Relaxed surfaces of Ti3CrCo2 (Cmmm)

Miller indices refer to the conventional cell with roughly a = 4.2 Å, b = 12.6 Å, c = 3.0 Å. A slab's termination, or an adsorbate's site, needn't be the most stable one. Unless it was free, the lattice is the bulk crystal's, which may come from another functional.

A (010) slab with OH added as an adsorbate (Co8Cr4HOTi12, net moment 5.4 μB), relaxed in RPBE with the first 16 atoms held:
26
Lattice="3.0415 4.2315 0 -3.0415 4.2315 0 0 0 25.3605" pbc="T T F"
Ti 0 2.116 6.073
Ti 0 6.347 6.073
Co -1.521 4.232 6.292
Co 1.521 4.232 6.292
Ti 0 0 8.208
Cr -1.521 2.116 8.222
Cr 1.521 2.116 8.222
Ti 0 4.232 8.208
Ti 0 2.116 10.355
Co -1.521 4.232 10.392
Co 1.521 4.232 10.392
Ti 0 6.347 10.355
Ti 0 0 12.506
Co -1.521 2.116 12.468
Co 1.521 2.116 12.468
Ti 0 4.232 12.506
Ti 0.002 2.121 14.648
Cr 1.521 4.223 14.604
Ti -0.002 6.353 14.648
Cr -1.521 4.244 14.662
Co 1.521 6.257 16.498
Co 1.521 2.28 16.641
Ti -0.016 0.035 16.832
Ti 0.016 4.266 16.832
O -1.521 4.965 18.076
H -1.521 5.264 18.998

A (010) slab with OH added as an adsorbate (Co8Cr4HOTi12, net moment 5.7 μB), relaxed in RPBE with the first 16 atoms held:
26
Lattice="3.0415 4.2315 0 -3.0415 4.2315 0 0 0 25.3605" pbc="T T F"
Ti 0 2.116 6.073
Ti 0 6.347 6.073
Co -1.521 4.232 6.292
Co 1.521 4.232 6.292
Ti 0 0 8.208
Cr -1.521 2.116 8.222
Cr 1.521 2.116 8.222
Ti 0 4.232 8.208
Ti 0 2.116 10.355
Co -1.521 4.232 10.392
Co 1.521 4.232 10.392
Ti 0 6.347 10.355
Ti 0 0 12.506
Co -1.521 2.116 12.468
Co 1.521 2.116 12.468
Ti 0 4.232 12.506
Ti 0 2.116 14.646
Cr 1.521 4.232 14.584
Ti 0 6.347 14.646
Cr -1.521 4.232 14.683
Co 1.52 2.27 16.54
Co 1.52 6.193 16.54
Ti 0.019 4.232 16.845
Ti 3.024 4.232 16.845
O -1.52 4.232 18.208
H -1.518 4.232 19.178
